Cubic Mg6SnS8 from first principles

Mg6SnS8 was built from Ca6ZrS8 (Fm-3m; itself a constructed crystal) by replacing Zr by Sn, then replacing Ca by Mg.

Method
We optimised the atoms and lattice with plane-wave r2SCAN in our DFT code, keeping the symmetry. We then ran the hybrid HSE06 (VASP) on the result. For comparison we relaxed it with PBEsol (our DFT code).

Computing times, on virtual CPUs of a shared AMD EPYC server
Method | k-points | One run
r2SCAN (our DFT code) | 4×4×4 | 44 s on 1 CPU
PBEsol (our DFT code) | 4×4×4 | 18 s on 1 CPU
SCAN (VASP) | 4×4×4 | not given
TM (VASP) | 4×4×4 | not given
RS-DDH (our DFT code) | 2×2×2 | 44 s on 1 CPU
HSE06 (VASP) | 2×2×2 | not given
One run is the wall time to compute the 15-atom cell from scratch, at fixed geometry with those k-points, plus any analysis of its bands, orbitals and charges, which differs between methods. One run of RS-DDH (our DFT code) leaves out the run for its permittivity. Semilocal runs correct the energies, forces and stresses of HSE06 (VASP) for a coarse k-mesh, and a single run's time leaves them out.

The formation energy's elemental references include the S8 molecule. The HSE06 k-mesh is coarse, which can put its gap about 0.05 eV off.

Structure
The crystal is cubic (Fm-3m). Its primitive cell in fractional coordinates:
a, b, c = 7.383, 7.383, 7.383 Å; α, β, γ = 60°, 60°, 60°
S 0.25 0.25 0.25
S 0.75 0.75 0.75
S 0.7557 0.2443 0.2443
S 0.2443 0.7557 0.7557
S 0.2443 0.7557 0.2443
S 0.7557 0.2443 0.7557
S 0.2443 0.2443 0.7557
S 0.7557 0.7557 0.2443
Mg 0.5 0 0
Mg 0.5 0 0.5
Mg 0 0.5 0.5
Mg 0 0.5 0
Mg 0.5 0.5 0
Mg 0 0 0.5
Sn 0 0 0

Mg has 6 S at 2.61 Å; Sn has 6 S at 2.55 Å.

Properties
Property | r2SCAN | HSE06 | PBEsol
Band gap (eV) | 1.84 | 2.41 | 1.32
Formation energy (eV/atom) | −1.464 | n/a | −1.289
Volume per atom (Å³) | 18.97 | n/a | 18.70
Mean static permittivity | 13.5 | n/a | 14.0
Bulk modulus (GPa) | n/a | n/a | 65
Harmonic-mean electron mass (m_e) | 0.345 | 0.347 | 0.318

In r2SCAN the gap is nearly direct; the valence edge is mainly S p; the conduction edge is mainly S p and Sn s.

Stability
At 0 K, r2SCAN finds no imaginary vibration at the zone centre.